Relaxed structures from a DFT study of the reaction Cl* + H* → HCl(g) (recombinative desorption) at neighbouring atoms of two dimers in one row (Si-Cl and Si-H) on otherwise H-covered Si(001)-2×1, with one Sn atom as the first atom's partner in its dimer

They can include metastable forms and reference structures, such as a clean host or a free molecule. Learned potentials proposed many of the starting structures, and made any amorphous part.

A slab (ClH47Si111Sn), relaxed in r2SCAN+rVV10 with the first 64 atoms held:
160
Lattice="15.3748 0 0 0 15.3748 0 0 0 22.5" pbc="T T F"
H 1.922 0.789 6
H 5.766 0.789 6
H 9.609 0.789 6
H 13.453 0.789 6
H 1.922 3.055 6
H 5.766 3.055 6
H 9.609 3.055 6
H 13.453 3.055 6
H 1.922 4.633 6
H 5.766 4.633 6
H 9.609 4.633 6
H 13.453 4.633 6
H 1.922 6.899 6
H 5.766 6.899 6
H 9.609 6.899 6
H 13.453 6.899 6
H 1.922 8.476 6
H 5.766 8.476 6
H 9.609 8.476 6
H 13.453 8.476 6
H 1.922 10.742 6
H 5.766 10.742 6
H 9.609 10.742 6
H 13.453 10.742 6
H 1.922 12.32 6
H 5.766 12.32 6
H 9.609 12.32 6
H 13.453 12.32 6
H 1.922 14.586 6
H 5.766 14.586 6
H 9.609 14.586 6
H 13.453 14.586 6
Si 1.922 1.922 6.968
Si 5.766 1.922 6.968
Si 9.609 1.922 6.968
Si 13.453 1.922 6.968
Si 1.922 5.766 6.968
Si 5.766 5.766 6.968
Si 9.609 5.766 6.968
Si 13.453 5.766 6.968
Si 1.922 9.609 6.968
Si 5.766 9.609 6.968
Si 9.609 9.609 6.968
Si 13.453 9.609 6.968
Si 1.922 13.453 6.968
Si 5.766 13.453 6.968
Si 9.609 13.453 6.968
Si 13.453 13.453 6.968
Si 0 1.922 8.327
Si 3.844 1.922 8.327
Si 7.687 1.922 8.327
Si 11.531 1.922 8.327
Si 0 5.766 8.327
Si 3.844 5.766 8.327
Si 7.687 5.766 8.327
Si 11.531 5.766 8.327
Si 0 9.609 8.327
Si 3.844 9.609 8.327
Si 7.687 9.609 8.327
Si 11.531 9.609 8.327
Si 0 13.453 8.327
Si 3.844 13.453 8.327
Si 7.687 13.453 8.327
Si 11.531 13.453 8.327
Si 3.875 0 9.683
Si 7.651 0 9.681
Si 11.564 0 9.683
Si 15.343 0 9.682
Si 3.873 3.842 9.68
Si 7.655 3.844 9.685
Si 11.559 3.845 9.687
Si 15.345 3.842 9.68
Si 3.878 7.687 9.684
Si 7.662 7.687 9.691
Si 11.566 7.687 9.687
Si 15.341 7.687 9.688
Si 3.873 11.533 9.68
Si 7.655 11.53 9.685
Si 11.559 11.53 9.687
Si 15.345 11.533 9.68
Si 1.922 0 10.958
Si 9.605 0 10.95
Si 1.922 3.843 10.958
Si 9.605 3.853 10.969
Si 1.924 7.687 10.959
Si 9.619 7.687 10.972
Si 1.922 11.532 10.958
Si 9.605 11.522 10.969
Si 5.764 0 11.124
Si 13.456 0 11.122
Si 5.76 3.838 11.117
Si 13.458 3.836 11.117
Si 5.767 7.687 11.126
Si 13.451 7.687 11.134
Si 5.76 11.537 11.117
Si 13.458 11.538 11.117
Si 1.921 1.922 12.274
Si 9.604 1.919 12.269
Si 1.927 5.765 12.274
Si 9.621 5.774 12.302
Si 1.926 9.61 12.274
Si 9.621 9.601 12.302
Si 1.921 13.453 12.274
Si 9.604 13.456 12.269
Si 5.762 1.921 12.525
Si 13.455 1.918 12.525
Si 13.469 5.75 12.52
Si 5.756 5.755 12.516
Si 5.755 9.62 12.516
Si 13.469 9.625 12.52
Si 5.762 13.454 12.525
Si 13.455 13.456 12.525
Si 0.11 1.921 13.768
Si 3.733 1.921 13.767
Si 7.793 1.92 13.764
Si 11.419 1.896 13.757
Si 7.775 5.75 13.764
Si 11.457 5.677 13.768
Si 0.117 5.762 13.767
Si 3.735 5.764 13.771
Si 0.117 9.612 13.767
Si 3.735 9.611 13.77
Si 7.775 9.625 13.764
Si 11.456 9.698 13.768
Si 0.11 13.453 13.768
Si 3.733 13.453 13.767
Si 7.793 13.455 13.764
Si 11.419 13.479 13.756
Si 0.718 0 14.988
Si 3.127 0 14.987
Si 8.4 0 14.986
Si 10.807 0 14.986
Si 0.721 3.842 14.989
Si 3.129 3.842 14.99
Si 8.404 3.835 14.992
Si 10.813 3.789 14.987
Si 0.72 7.687 14.984
Si 3.13 7.687 14.99
Si 8.223 7.687 15.011
Si 0.721 11.533 14.989
Si 3.129 11.533 14.989
Si 8.404 11.54 14.992
Si 10.813 11.586 14.987
Sn 10.845 7.687 15.24
H 0.182 0 16.381
H 3.663 0.001 16.381
H 7.862 -0.001 16.379
H 11.35 0 16.376
H 0.182 3.844 16.381
H 3.666 3.841 16.382
H 7.868 3.832 16.385
H 11.353 3.798 16.379
H 0.182 7.687 16.377
H 3.657 7.688 16.386
H 0.183 11.53 16.382
H 3.666 11.534 16.382
H 7.867 11.544 16.384
H 11.352 11.578 16.379
Cl 7.199 7.686 16.828
H 11.443 7.687 16.847

A slab (H46Si111Sn), relaxed in r2SCAN+rVV10 with the first 64 atoms held:
158
Lattice="15.3748 0 0 0 15.3748 0 0 0 22.5" pbc="T T F"
H 1.922 0.789 6
H 5.766 0.789 6
H 9.609 0.789 6
H 13.453 0.789 6
H 1.922 3.055 6
H 5.766 3.055 6
H 9.609 3.055 6
H 13.453 3.055 6
H 1.922 4.633 6
H 5.766 4.633 6
H 9.609 4.633 6
H 13.453 4.633 6
H 1.922 6.899 6
H 5.766 6.899 6
H 9.609 6.899 6
H 13.453 6.899 6
H 1.922 8.476 6
H 5.766 8.476 6
H 9.609 8.476 6
H 13.453 8.476 6
H 1.922 10.742 6
H 5.766 10.742 6
H 9.609 10.742 6
H 13.453 10.742 6
H 1.922 12.32 6
H 5.766 12.32 6
H 9.609 12.32 6
H 13.453 12.32 6
H 1.922 14.586 6
H 5.766 14.586 6
H 9.609 14.586 6
H 13.453 14.586 6
Si 1.922 1.922 6.968
Si 5.766 1.922 6.968
Si 9.609 1.922 6.968
Si 13.453 1.922 6.968
Si 1.922 5.766 6.968
Si 5.766 5.766 6.968
Si 9.609 5.766 6.968
Si 13.453 5.766 6.968
Si 1.922 9.609 6.968
Si 5.766 9.609 6.968
Si 9.609 9.609 6.968
Si 13.453 9.609 6.968
Si 1.922 13.453 6.968
Si 5.766 13.453 6.968
Si 9.609 13.453 6.968
Si 13.453 13.453 6.968
Si 0 1.922 8.327
Si 3.844 1.922 8.327
Si 7.687 1.922 8.327
Si 11.531 1.922 8.327
Si 0 5.766 8.327
Si 3.844 5.766 8.327
Si 7.687 5.766 8.327
Si 11.531 5.766 8.327
Si 0 9.609 8.327
Si 3.844 9.609 8.327
Si 7.687 9.609 8.327
Si 11.531 9.609 8.327
Si 0 13.453 8.327
Si 3.844 13.453 8.327
Si 7.687 13.453 8.327
Si 11.531 13.453 8.327
Si 3.879 0 9.684
Si 7.652 0 9.679
Si 11.57 0.002 9.677
Si 15.345 0 9.681
Si 3.872 3.841 9.676
Si 7.656 3.844 9.68
Si 11.568 3.844 9.68
Si 15.348 3.84 9.676
Si 3.879 7.69 9.684
Si 7.667 7.69 9.695
Si 11.562 7.691 9.691
Si 15.339 7.688 9.686
Si 3.871 11.533 9.679
Si 7.654 11.527 9.691
Si 11.544 11.522 9.702
Si 15.341 11.534 9.678
Si 9.611 15.369 10.937
Si 1.923 -0.001 10.956
Si 1.923 3.842 10.956
Si 9.611 3.838 10.954
Si 1.923 7.689 10.956
Si 9.618 7.7 10.992
Si 1.918 11.536 10.955
Si 9.587 11.504 11.006
Si 5.758 3.833 11.108
Si 13.464 3.832 11.11
Si 5.769 7.698 11.127
Si 13.451 7.693 11.134
Si 5.754 11.546 11.117
Si 13.456 11.543 11.116
Si 5.767 15.372 11.126
Si 13.458 15.372 11.119
Si 1.923 1.921 12.272
Si 9.608 1.911 12.26
Si 1.927 5.765 12.269
Si 9.639 5.764 12.276
Si 1.92 9.613 12.269
Si 1.922 13.454 12.275
Si 9.6 13.459 12.264
Si 9.621 9.581 12.386
Si 5.765 1.922 12.522
Si 13.457 1.917 12.521
Si 13.481 5.747 12.507
Si 5.743 5.756 12.494
Si 5.744 9.631 12.519
Si 13.472 9.633 12.521
Si 5.778 13.456 12.533
Si 13.447 13.459 12.527
Si 7.765 5.736 13.722
Si 11.472 5.664 13.747
Si 0.111 1.92 13.765
Si 3.736 1.92 13.764
Si 7.797 1.92 13.757
Si 11.421 1.889 13.75
Si 0.12 5.762 13.765
Si 3.735 5.764 13.765
Si 0.116 9.617 13.768
Si 3.725 9.619 13.765
Si 11.489 9.747 13.803
Si 7.809 13.427 13.768
Si 0.106 13.456 13.765
Si 3.74 13.454 13.763
Si 11.41 13.472 13.751
Si 7.705 9.75 13.854
Si 8.339 7.73 14.749
Si 0.72 0 14.986
Si 3.128 -0.001 14.985
Si 0.722 3.841 14.986
Si 3.13 3.841 14.985
Si 8.416 3.842 14.977
Si 10.823 3.787 14.977
Si 0.72 7.689 14.98
Si 3.131 7.69 14.98
Si 0.719 11.539 14.989
Si 3.127 11.539 14.99
Si 10.76 11.611 15.009
Si 8.392 15.368 14.975
Si 10.8 15.37 14.979
Sn 10.916 7.692 15.209
Si 8.34 11.598 15.157
H 0.184 0.002 16.379
H 3.663 0.003 16.378
H 7.861 0.009 16.371
H 11.348 0.002 16.368
H 0.185 3.845 16.379
H 3.667 3.844 16.378
H 11.358 3.804 16.371
H 7.873 3.858 16.367
H 0.187 7.685 16.375
H 3.664 7.69 16.374
H 0.178 11.534 16.381
H 3.665 11.533 16.382
H 11.379 11.626 16.369
H 11.359 7.625 16.863

A slab (H46Si111Sn), relaxed in r2SCAN+rVV10 with the first 64 atoms held:
158
Lattice="15.3748 0 0 0 15.3748 0 0 0 22.5" pbc="T T F"
H 1.922 0.789 6
H 5.766 0.789 6
H 9.609 0.789 6
H 13.453 0.789 6
H 1.922 3.055 6
H 5.766 3.055 6
H 9.609 3.055 6
H 13.453 3.055 6
H 1.922 4.633 6
H 5.766 4.633 6
H 9.609 4.633 6
H 13.453 4.633 6
H 1.922 6.899 6
H 5.766 6.899 6
H 9.609 6.899 6
H 13.453 6.899 6
H 1.922 8.476 6
H 5.766 8.476 6
H 9.609 8.476 6
H 13.453 8.476 6
H 1.922 10.742 6
H 5.766 10.742 6
H 9.609 10.742 6
H 13.453 10.742 6
H 1.922 12.32 6
H 5.766 12.32 6
H 9.609 12.32 6
H 13.453 12.32 6
H 1.922 14.586 6
H 5.766 14.586 6
H 9.609 14.586 6
H 13.453 14.586 6
Si 1.922 1.922 6.968
Si 5.766 1.922 6.968
Si 9.609 1.922 6.968
Si 13.453 1.922 6.968
Si 1.922 5.766 6.968
Si 5.766 5.766 6.968
Si 9.609 5.766 6.968
Si 13.453 5.766 6.968
Si 1.922 9.609 6.968
Si 5.766 9.609 6.968
Si 9.609 9.609 6.968
Si 13.453 9.609 6.968
Si 1.922 13.453 6.968
Si 5.766 13.453 6.968
Si 9.609 13.453 6.968
Si 13.453 13.453 6.968
Si 0 1.922 8.327
Si 3.844 1.922 8.327
Si 7.687 1.922 8.327
Si 11.531 1.922 8.327
Si 0 5.766 8.327
Si 3.844 5.766 8.327
Si 7.687 5.766 8.327
Si 11.531 5.766 8.327
Si 0 9.609 8.327
Si 3.844 9.609 8.327
Si 7.687 9.609 8.327
Si 11.531 9.609 8.327
Si 0 13.453 8.327
Si 3.844 13.453 8.327
Si 7.687 13.453 8.327
Si 11.531 13.453 8.327
Si 3.875 0 9.682
Si 7.651 0 9.679
Si 11.567 0 9.68
Si 15.345 0 9.681
Si 3.874 3.842 9.68
Si 7.656 3.844 9.684
Si 11.562 3.845 9.685
Si 15.346 3.841 9.679
Si 3.877 7.687 9.683
Si 7.663 7.688 9.693
Si 11.561 7.689 9.691
Si 15.34 7.687 9.687
Si 3.874 11.532 9.681
Si 7.657 11.53 9.686
Si 11.556 11.528 9.69
Si 15.344 11.533 9.679
Si 9.607 0.003 10.945
Si 1.922 0 10.958
Si 1.923 3.842 10.957
Si 9.607 3.852 10.965
Si 1.922 7.687 10.957
Si 9.614 7.691 10.986
Si 1.921 11.532 10.957
Si 9.602 11.52 10.979
Si 5.763 0.002 11.121
Si 13.458 0.001 11.119
Si 5.762 3.838 11.117
Si 13.46 3.836 11.115
Si 5.766 7.686 11.126
Si 13.45 7.686 11.133
Si 5.762 11.535 11.118
Si 13.458 11.538 11.116
Si 1.922 1.921 12.274
Si 9.607 1.919 12.265
Si 1.925 5.764 12.272
Si 9.619 5.769 12.301
Si 1.923 9.61 12.271
Si 9.618 9.606 12.329
Si 1.921 13.453 12.273
Si 9.609 13.459 12.266
Si 5.763 1.921 12.523
Si 13.456 1.918 12.523
Si 13.469 5.748 12.518
Si 5.759 5.755 12.517
Si 5.751 9.617 12.517
Si 13.471 9.623 12.519
Si 5.758 13.455 12.52
Si 13.458 13.459 12.521
Si 0.11 1.921 13.767
Si 3.734 1.921 13.766
Si 7.795 1.918 13.758
Si 11.42 1.896 13.753
Si 11.456 5.672 13.763
Si 0.115 5.761 13.767
Si 3.735 5.763 13.766
Si 7.774 5.753 13.77
Si 0.116 9.612 13.768
Si 3.731 9.611 13.767
Si 7.75 9.605 13.794
Si 11.467 9.699 13.776
Si 0.11 13.454 13.767
Si 3.733 13.454 13.767
Si 7.787 13.466 13.754
Si 11.425 13.485 13.751
Si 8.426 11.544 14.922
Si 0.719 0 14.987
Si 3.127 0.001 14.987
Si 8.401 0.003 14.984
Si 10.808 0.001 14.984
Si 0.72 3.841 14.988
Si 3.128 3.842 14.987
Si 8.404 3.831 14.985
Si 10.812 3.786 14.985
Si 0.718 7.686 14.984
Si 3.128 7.686 14.984
Si 8.232 7.674 15.022
Si 0.719 11.534 14.988
Si 3.127 11.533 14.988
Si 10.824 11.593 14.982
Sn 10.848 7.682 15.237
H 0.183 0 16.381
H 3.663 0 16.38
H 7.862 0.002 16.376
H 11.351 0.001 16.374
H 0.184 3.843 16.381
H 3.665 3.842 16.38
H 7.871 3.821 16.38
H 11.351 3.795 16.377
H 0.183 7.686 16.378
H 3.661 7.688 16.378
H 0.182 11.531 16.381
H 3.664 11.533 16.381
H 11.349 11.595 16.379
H 11.469 7.672 16.837

A slab (H46Si111Sn), relaxed in r2SCAN+rVV10 with the first 64 atoms held:
158
Lattice="15.3748 0 0 0 15.3748 0 0 0 22.5" pbc="T T F"
H 1.922 0.789 6
H 5.766 0.789 6
H 9.609 0.789 6
H 13.453 0.789 6
H 1.922 3.055 6
H 5.766 3.055 6
H 9.609 3.055 6
H 13.453 3.055 6
H 1.922 4.633 6
H 5.766 4.633 6
H 9.609 4.633 6
H 13.453 4.633 6
H 1.922 6.899 6
H 5.766 6.899 6
H 9.609 6.899 6
H 13.453 6.899 6
H 1.922 8.476 6
H 5.766 8.476 6
H 9.609 8.476 6
H 13.453 8.476 6
H 1.922 10.742 6
H 5.766 10.742 6
H 9.609 10.742 6
H 13.453 10.742 6
H 1.922 12.32 6
H 5.766 12.32 6
H 9.609 12.32 6
H 13.453 12.32 6
H 1.922 14.586 6
H 5.766 14.586 6
H 9.609 14.586 6
H 13.453 14.586 6
Si 1.922 1.922 6.968
Si 5.766 1.922 6.968
Si 9.609 1.922 6.968
Si 13.453 1.922 6.968
Si 1.922 5.766 6.968
Si 5.766 5.766 6.968
Si 9.609 5.766 6.968
Si 13.453 5.766 6.968
Si 1.922 9.609 6.968
Si 5.766 9.609 6.968
Si 9.609 9.609 6.968
Si 13.453 9.609 6.968
Si 1.922 13.453 6.968
Si 5.766 13.453 6.968
Si 9.609 13.453 6.968
Si 13.453 13.453 6.968
Si 0 1.922 8.327
Si 3.844 1.922 8.327
Si 7.687 1.922 8.327
Si 11.531 1.922 8.327
Si 0 5.766 8.327
Si 3.844 5.766 8.327
Si 7.687 5.766 8.327
Si 11.531 5.766 8.327
Si 0 9.609 8.327
Si 3.844 9.609 8.327
Si 7.687 9.609 8.327
Si 11.531 9.609 8.327
Si 0 13.453 8.327
Si 3.844 13.453 8.327
Si 7.687 13.453 8.327
Si 11.531 13.453 8.327
Si 3.872 0.001 9.677
Si 7.65 0.001 9.676
Si 11.573 0.001 9.676
Si 15.347 0.001 9.679
Si 3.878 3.842 9.684
Si 7.655 3.843 9.685
Si 11.56 3.844 9.686
Si 15.343 3.842 9.682
Si 3.871 7.685 9.681
Si 7.654 7.692 9.698
Si 11.543 7.698 9.708
Si 15.335 7.686 9.686
Si 3.879 11.528 9.681
Si 7.661 11.529 9.685
Si 11.571 11.528 9.681
Si 15.349 11.532 9.679
Si 9.611 0.028 10.933
Si 1.923 0 10.957
Si 1.922 3.843 10.956
Si 9.605 3.871 10.964
Si 1.917 7.681 10.956
Si 9.587 7.715 11.019
Si 1.926 11.527 10.957
Si 9.618 11.527 10.96
Si 5.758 0.004 11.111
Si 13.463 0.003 11.116
Si 5.766 3.841 11.125
Si 13.456 3.841 11.119
Si 5.754 7.667 11.125
Si 13.447 7.679 11.132
Si 5.769 11.515 11.119
Si 13.464 11.528 11.118
Si 9.639 13.472 12.229
Si 1.923 1.921 12.273
Si 9.607 1.933 12.265
Si 1.925 5.761 12.276
Si 9.599 5.776 12.312
Si 1.924 9.603 12.27
Si 1.927 13.45 12.27
Si 9.622 9.668 12.376
Si 5.765 1.914 12.523
Si 13.457 1.919 12.522
Si 5.783 5.749 12.537
Si 13.452 5.751 12.531
Si 5.751 9.591 12.52
Si 13.478 9.609 12.52
Si 5.741 13.449 12.491
Si 13.477 13.456 12.509
Si 7.78 13.455 13.693
Si 11.446 13.484 13.732
Si 0.111 1.92 13.767
Si 3.736 1.92 13.765
Si 7.797 1.899 13.761
Si 11.422 1.902 13.753
Si 11.433 5.694 13.773
Si 0.11 5.759 13.766
Si 3.742 5.759 13.763
Si 7.794 5.797 13.808
Si 0.121 9.603 13.769
Si 3.73 9.596 13.766
Si 11.493 9.636 13.8
Si 3.735 13.45 13.767
Si 0.119 13.45 13.767
Si 7.699 9.389 13.871
Si 8.528 11.421 14.533
Si 10.874 11.567 14.938
Si 3.13 -0.001 14.984
Si 0.721 3.84 14.988
Si 3.13 3.841 14.986
Si 8.391 3.828 14.979
Si 10.802 3.793 14.982
Si 0.72 7.679 14.988
Si 3.13 7.675 14.99
Si 0.727 11.527 14.985
Si 3.135 11.523 14.982
Si 8.423 15.339 14.971
Si 0.722 15.373 14.985
Si 10.826 15.367 14.973
Si 8.045 7.592 15.344
Sn 10.711 7.665 15.271
H 0.185 3.837 16.381
H 3.666 3.837 16.379
H 7.873 3.799 16.38
H 11.344 3.791 16.373
H 0.181 7.684 16.38
H 3.666 7.683 16.382
H 0.193 11.53 16.379
H 3.674 11.527 16.375
H 11.201 11.621 16.392
H 7.87 15.303 16.356
H 0.187 15.368 16.379
H 3.667 15.371 16.378
H 11.36 15.355 16.367
H 11.493 7.677 16.806
